Relaxed structures from a DFT study of CF3COOH adsorbed on Ir(111), with a quarter layer of O in fcc hollows (2×2)

They can include metastable forms and reference structures, such as a clean host or a free molecule. Learned potentials proposed many of the starting structures, and made any amorphous part.

A slab (Ir64O4), relaxed in rev-vdW-DF2 with the first 32 atoms held:
68
Lattice="10.9141 0 0 -5.4571 9.4519 0 0 0 29.1885" pbc="T T F"
Ir 0 1.575 5.033
Ir 2.729 1.575 5.033
Ir 5.457 1.575 5.033
Ir 8.186 1.575 5.033
Ir -1.364 3.938 5.033
Ir 1.364 3.938 5.033
Ir 4.092 3.938 5.033
Ir 6.821 3.938 5.033
Ir -2.729 6.302 5.033
Ir 0 6.302 5.033
Ir 2.729 6.302 5.033
Ir 5.457 6.302 5.033
Ir -4.092 8.664 5.033
Ir -1.364 8.664 5.033
Ir 1.364 8.664 5.033
Ir 4.092 8.664 5.033
Ir 1.364 0.788 7.26
Ir 4.092 0.788 7.26
Ir 6.821 0.788 7.26
Ir 9.55 0.788 7.26
Ir 0 3.15 7.26
Ir 2.729 3.15 7.26
Ir 5.457 3.15 7.26
Ir 8.186 3.15 7.26
Ir -1.364 5.514 7.26
Ir 1.364 5.514 7.26
Ir 4.092 5.514 7.26
Ir 6.821 5.514 7.26
Ir -2.729 7.877 7.26
Ir 0 7.877 7.26
Ir 2.729 7.877 7.26
Ir 5.457 7.877 7.26
Ir 8.186 0 9.443
Ir -1.365 2.365 9.439
Ir 4.099 2.363 9.444
Ir -0.002 4.723 9.437
Ir 5.463 4.723 9.444
Ir -4.09 7.086 9.444
Ir 1.366 7.092 9.442
Ir -2.729 9.45 9.443
Ir 0.005 9.449 9.442
Ir 0.002 0.013 9.468
Ir 1.367 2.348 9.473
Ir 6.825 2.36 9.466
Ir -2.709 4.715 9.462
Ir 2.721 4.713 9.455
Ir -1.375 7.095 9.466
Ir 4.11 7.093 9.461
Ir 4.055 3.963 11.63
Ir -0.005 6.348 11.624
Ir 2.735 6.295 11.623
Ir 1.372 8.619 11.633
Ir -4.09 8.662 11.641
Ir 2.748 1.569 11.694
Ir 5.5 1.602 11.707
Ir 8.108 1.586 11.711
Ir 6.826 3.874 11.701
Ir -1.338 3.956 11.693
Ir 1.401 3.964 11.683
Ir -2.678 6.324 11.696
Ir 5.419 6.329 11.704
Ir -1.366 8.616 11.706
Ir 4.095 8.597 11.693
Ir 0.076 1.556 11.764
O 9.48 0.751 12.943
O 6.821 5.499 12.939
O 4.129 0.778 12.975
O 0.031 3.23 13.007
